Relaxed structures: Pnma CaSnO3(010) on F-43m ZnSe(100)

1 cell of CaSnO3(010) on 2 of ZnSe(100), with [100] along [001]; the film is strained by +2.4% and −0.7% in the plane and −0.4% along its normal. The learned potential PET-MAD placed the film on the substrate, for up to three pairs of terminations. DFT then relaxed up to 6 Å on each side of the interface, with the rest of the substrate held and the rest of the film rigid, and the same atoms of each slab alone.

The interface (10 Ca, 30 O, 14 Se, 10 Sn and 14 Zn atoms), relaxed in r2SCAN+rVV10:
78
Lattice="3.9914 3.9914 0 -3.9914 3.9914 0 0 0 51.2" pbc="T T F"
Zn 1.99 2.002 6.879
Se -0.246 1.996 7.003
Se 0.238 5.988 6.998
Zn -0.005 3.993 8.466
Zn 3.988 3.991 8.465
Se -2 4.002 9.895
Se 1.991 3.98 9.894
Zn -1.996 1.996 11.306
Zn 1.996 1.996 11.306
Se 0 1.996 12.717
Se 0 5.987 12.717
Zn 0 0 14.128
Zn 0 3.991 14.128
Se -1.996 3.991 15.539
Se 1.996 3.991 15.539
Zn -1.996 1.996 16.951
Zn 1.996 1.996 16.951
Se 0 1.996 18.362
Se 0 5.987 18.362
Zn 0.033 3.991 19.763
Zn 3.953 3.992 19.779
Se -1.986 3.942 21.127
Se 1.982 4.021 21.224
Zn -1.902 5.911 22.503
Zn -1.936 2.065 22.687
Se 0.118 1.855 23.985
Se -0.043 6.192 23.979
Zn 0.621 4.008 24.907
O -0.813 3.783 26.346
O 1.558 5.122 26.35
Sn -0.47 1.755 26.691
Sn -0.435 5.818 26.748
O 1.537 2.062 27.113
O -0.131 7.753 27.194
O -1.034 2.047 28.637
Ca 1.75 3.913 28.624
Ca -2.293 4.03 28.655
O -0.183 5.232 28.674
O 1.526 2.174 30.182
O -0.067 7.776 30.199
Sn -0.466 1.787 30.606
Sn -0.461 5.792 30.62
O -0.848 3.795 31.017
O 1.541 5.404 31.036
O 0.1 1.535 32.565
Ca -2.606 3.554 32.565
Ca 1.294 3.643 32.565
O -0.722 6.362 32.565
O -0.853 3.804 34.107
O 1.54 5.401 34.109
Sn -0.462 1.802 34.528
Sn -0.462 5.793 34.527
O 1.527 2.193 34.945
O -0.072 7.782 34.948
O -1.026 2.067 36.49
Ca -2.309 4.041 36.49
Ca 1.771 3.951 36.489
O -0.203 5.224 36.49
O 1.527 2.192 38.032
O -0.07 7.781 38.032
Sn -0.462 1.801 38.452
Sn -0.462 5.793 38.453
O -0.852 3.804 38.874
O 1.54 5.402 38.871
O 0.105 1.54 40.41
Ca -2.619 3.561 40.394
Ca 1.296 3.637 40.394
O -0.723 6.362 40.41
O -0.912 3.8 41.961
O 1.537 5.345 41.961
Sn -0.439 1.792 42.375
Sn -0.472 5.816 42.376
O 1.528 2.275 42.755
O 0.009 7.783 42.757
Ca -2.112 3.902 44.114
Ca 1.639 4.143 44.115
O -0.974 1.981 44.319
O -0.284 5.283 44.32

The strained slab of Pnma CaSnO3(010) alone (10 Ca, 30 O and 10 Sn atoms), relaxed in r2SCAN+rVV10:
50
Lattice="3.9914 3.9914 0 -3.9914 3.9914 0 0 0 32" pbc="T T F"
O -0.926 3.816 7.014
O 1.561 5.322 7.015
Sn -0.513 1.876 7.406
Sn -0.379 5.734 7.406
O 1.511 2.034 7.718
O -0.221 7.758 7.717
Ca 1.78 3.898 9.246
Ca -2.349 4.035 9.245
O -1.036 2.062 9.345
O -0.194 5.211 9.345
O 1.522 2.157 10.829
O -0.099 7.768 10.824
Sn -0.469 1.787 11.29
Sn -0.467 5.778 11.29
O -0.829 3.792 11.725
O 1.537 5.416 11.725
O 0.102 1.53 13.239
Ca -2.604 3.549 13.239
Ca 1.295 3.637 13.239
O -0.72 6.356 13.239
O -0.851 3.798 14.781
O 1.542 5.396 14.784
Sn -0.46 1.796 15.202
Sn -0.46 5.788 15.201
O 1.529 2.187 15.619
O -0.07 7.777 15.622
O -1.024 2.062 17.164
Ca 1.773 3.946 17.163
Ca -2.308 4.036 17.164
O -0.201 5.218 17.164
O 1.529 2.186 18.707
O -0.068 7.776 18.706
Sn -0.46 1.796 19.126
Sn -0.46 5.788 19.127
O -0.85 3.798 19.549
O 1.542 5.396 19.545
O 0.107 1.534 21.084
Ca -2.617 3.555 21.068
Ca 1.297 3.631 21.068
O -0.721 6.357 21.084
O -0.91 3.794 22.636
O 1.538 5.339 22.635
Sn -0.437 1.786 23.049
Sn -0.47 5.81 23.05
O 1.53 2.27 23.429
O 0.01 7.777 23.431
Ca -2.11 3.897 24.788
Ca 1.641 4.137 24.79
O -0.973 1.975 24.993
O -0.282 5.278 24.994

The interface (10 Ca, 30 O, 14 Se, 10 Sn and 14 Zn atoms), relaxed in r2SCAN+rVV10:
78
Lattice="3.9914 3.9914 0 -3.9914 3.9914 0 0 0 51.2" pbc="T T F"
Zn 1.99 2.002 6.724
Se -0.246 1.996 6.848
Se 0.238 5.988 6.843
Zn -0.005 3.993 8.31
Zn 3.988 3.991 8.31
Se -2 4.002 9.739
Se 1.991 3.98 9.739
Zn -1.996 1.996 11.151
Zn 1.996 1.996 11.151
Se 0 1.996 12.562
Se 0 5.987 12.562
Zn 0 0 13.973
Zn 0 3.991 13.973
Se -1.996 3.991 15.384
Se 1.996 3.991 15.384
Zn -1.996 1.996 16.795
Zn 1.996 1.996 16.795
Se 0 1.996 18.207
Se 0 5.987 18.207
Zn -3.966 3.992 19.62
Zn -0.025 3.991 19.61
Se 1.987 4.012 20.983
Se -1.99 3.977 21.052
Zn 1.934 2.049 22.388
Zn 1.955 5.937 22.469
Se 0.012 1.828 23.844
Se -0.061 6.166 23.871
Zn -0.431 4.006 24.665
O -1.024 3.584 26.457
O 2.096 4.273 26.548
Ca 1.045 6.242 26.637
Ca 0.984 2.297 26.665
O -3.244 4.45 28.015
O -0.839 6.052 28.016
Sn 2.733 4.077 28.426
Sn -1.238 4.089 28.455
O -1.666 2.104 28.848
O 0.731 3.643 28.913
Ca 0.493 1.925 30.437
O 3.296 3.826 30.393
O -1.525 4.665 30.408
Ca 0.585 5.845 30.41
O -1.654 2.098 31.938
O 0.738 3.695 31.94
Sn -1.263 4.087 32.358
Sn 2.728 4.087 32.358
O -3.266 4.479 32.776
O -0.874 6.077 32.779
Ca 0.97 2.245 34.32
O -1.004 3.518 34.321
O 2.164 4.353 34.321
Ca 0.881 6.327 34.321
O -3.266 4.477 35.863
O -0.872 6.075 35.863
Sn -1.263 4.088 36.284
Sn 2.728 4.087 36.283
O -1.654 2.098 36.705
O 0.739 3.696 36.702
Ca 0.492 1.937 38.246
O 3.29 3.821 38.246
O -1.523 4.656 38.246
Ca 0.584 5.84 38.247
O -1.654 2.098 39.789
O 0.738 3.695 39.791
Sn -1.268 4.083 40.204
Sn 2.724 4.08 40.204
O -3.271 4.471 40.65
O -0.881 6.071 40.655
Ca 0.968 2.213 42.24
O -1.002 3.518 42.151
O 2.16 4.351 42.151
Ca 0.853 6.321 42.244
O -3.28 4.338 43.767
O -1.011 6.065 43.772
Sn -1.181 4.045 44.096
Sn 2.683 4.172 44.096
O -1.736 2.123 44.486
O 0.761 3.618 44.48

The strained slab of Pnma CaSnO3(010) alone (10 Ca, 30 O and 10 Sn atoms), relaxed in r2SCAN+rVV10:
50
Lattice="3.9914 3.9914 0 -3.9914 3.9914 0 0 0 32" pbc="T T F"
O -1.089 3.574 7.008
O 2.202 4.274 7.008
Ca 0.835 2.448 7.22
Ca 1.075 6.199 7.22
O -3.271 4.564 8.57
O -0.8 6.086 8.569
Sn -1.276 4.119 8.946
Sn 2.746 4.088 8.946
O -1.71 2.106 9.366
O 0.732 3.655 9.367
Ca 0.488 1.94 10.929
O 3.288 3.837 10.915
O -1.526 4.662 10.915
Ca 0.568 5.852 10.928
O -1.66 2.106 12.45
O 0.733 3.703 12.452
Sn -1.269 4.095 12.87
Sn 2.723 4.095 12.871
O -3.271 4.487 13.288
O -0.879 6.085 13.291
Ca 0.964 2.253 14.832
O -1.01 3.526 14.833
O 2.158 4.361 14.833
Ca 0.875 6.335 14.833
O -3.272 4.485 16.375
O -0.877 6.083 16.375
Sn -1.269 4.096 16.796
Sn 2.722 4.095 16.795
O -1.659 2.106 17.217
O 0.733 3.704 17.214
Ca 0.487 1.945 18.758
O 3.285 3.829 18.758
O -1.529 4.664 18.758
Ca 0.579 5.848 18.759
O -1.66 2.106 20.301
O 0.733 3.703 20.303
Sn -1.274 4.091 20.716
Sn 2.719 4.088 20.716
O -3.276 4.479 21.162
O -0.887 6.079 21.167
O -1.008 3.526 22.663
O 2.155 4.359 22.663
Ca 0.963 2.221 22.753
Ca 0.848 6.329 22.756
O -3.285 4.346 24.279
O -1.016 6.073 24.284
Sn -1.187 4.053 24.608
Sn 2.678 4.18 24.608
O -1.742 2.131 24.998
O 0.756 3.626 24.992

The interface (10 Ca, 30 O, 14 Se, 10 Sn and 14 Zn atoms), relaxed in r2SCAN+rVV10:
78
Lattice="3.9914 3.9914 0 -3.9914 3.9914 0 0 0 53.76" pbc="T T F"
Se -0.01 1.993 6.757
Zn -0.003 0.492 8.483
Zn 0 3.499 8.479
Se -1.997 3.993 9.8
Se 1.991 3.994 9.803
Zn -1.974 5.989 11.23
Zn 1.976 5.99 11.232
Se 0 1.996 12.637
Se 0 5.987 12.637
Zn 0 0 14.048
Zn 0 3.991 14.048
Se -1.996 3.991 15.459
Se 1.996 3.991 15.459
Zn -1.996 1.996 16.87
Zn 1.996 1.996 16.87
Se 0 1.996 18.281
Se 0 5.987 18.281
Zn 0 0 19.692
Zn 0 3.991 19.692
Se -1.997 3.996 21.111
Se 1.996 3.994 21.096
Zn 2.003 2.019 22.516
Zn 1.985 5.972 22.513
Se -0.005 2.011 23.928
Se -0.002 5.981 23.951
Zn -3.572 4.01 25.257
Zn -0.462 3.978 25.313
Se -2.053 4.006 26.971
O 0.373 3.332 28.977
O 3.611 4.034 28.974
Ca -1.492 1.967 29.195
Ca -1.708 6.179 29.185
O -1.835 4.301 30.535
O 0.616 5.844 30.532
Sn -3.805 3.844 30.917
Sn 0.165 3.873 30.916
O -0.265 1.861 31.336
O 2.171 3.424 31.353
O -3.257 3.591 32.885
O -0.092 4.418 32.884
Ca 2.005 5.606 32.901
Ca -2.069 5.687 32.903
O -0.225 1.86 34.42
O 2.168 3.458 34.422
Sn -3.826 3.85 34.841
Sn 0.166 3.85 34.84
O -1.837 4.241 35.258
O 0.555 5.839 35.261
Ca -1.682 2.098 36.803
O 0.425 3.28 36.803
O 3.593 4.115 36.803
Ca -1.593 5.999 36.802
O -1.837 4.24 38.346
O 0.558 5.838 38.345
Sn -3.826 3.849 38.765
Sn 0.166 3.85 38.766
O -0.225 1.86 39.187
O 2.168 3.458 39.184
O -3.264 3.583 40.728
O -0.094 4.418 40.728
Ca 2.013 5.602 40.729
Ca -2.07 5.691 40.728
O -0.225 1.86 42.271
O 2.168 3.458 42.273
Sn -3.83 3.843 42.686
Sn 0.161 3.845 42.686
O -1.842 4.234 43.132
O 0.548 5.833 43.137
O 0.427 3.28 44.633
O 3.59 4.114 44.633
Ca -1.709 2.092 44.726
Ca -1.594 5.967 44.722
O -1.851 4.101 46.249
O 0.418 5.827 46.254
Sn 0.248 3.807 46.578
Sn -3.87 3.934 46.578
O -0.307 1.886 46.968
O 2.19 3.38 46.962
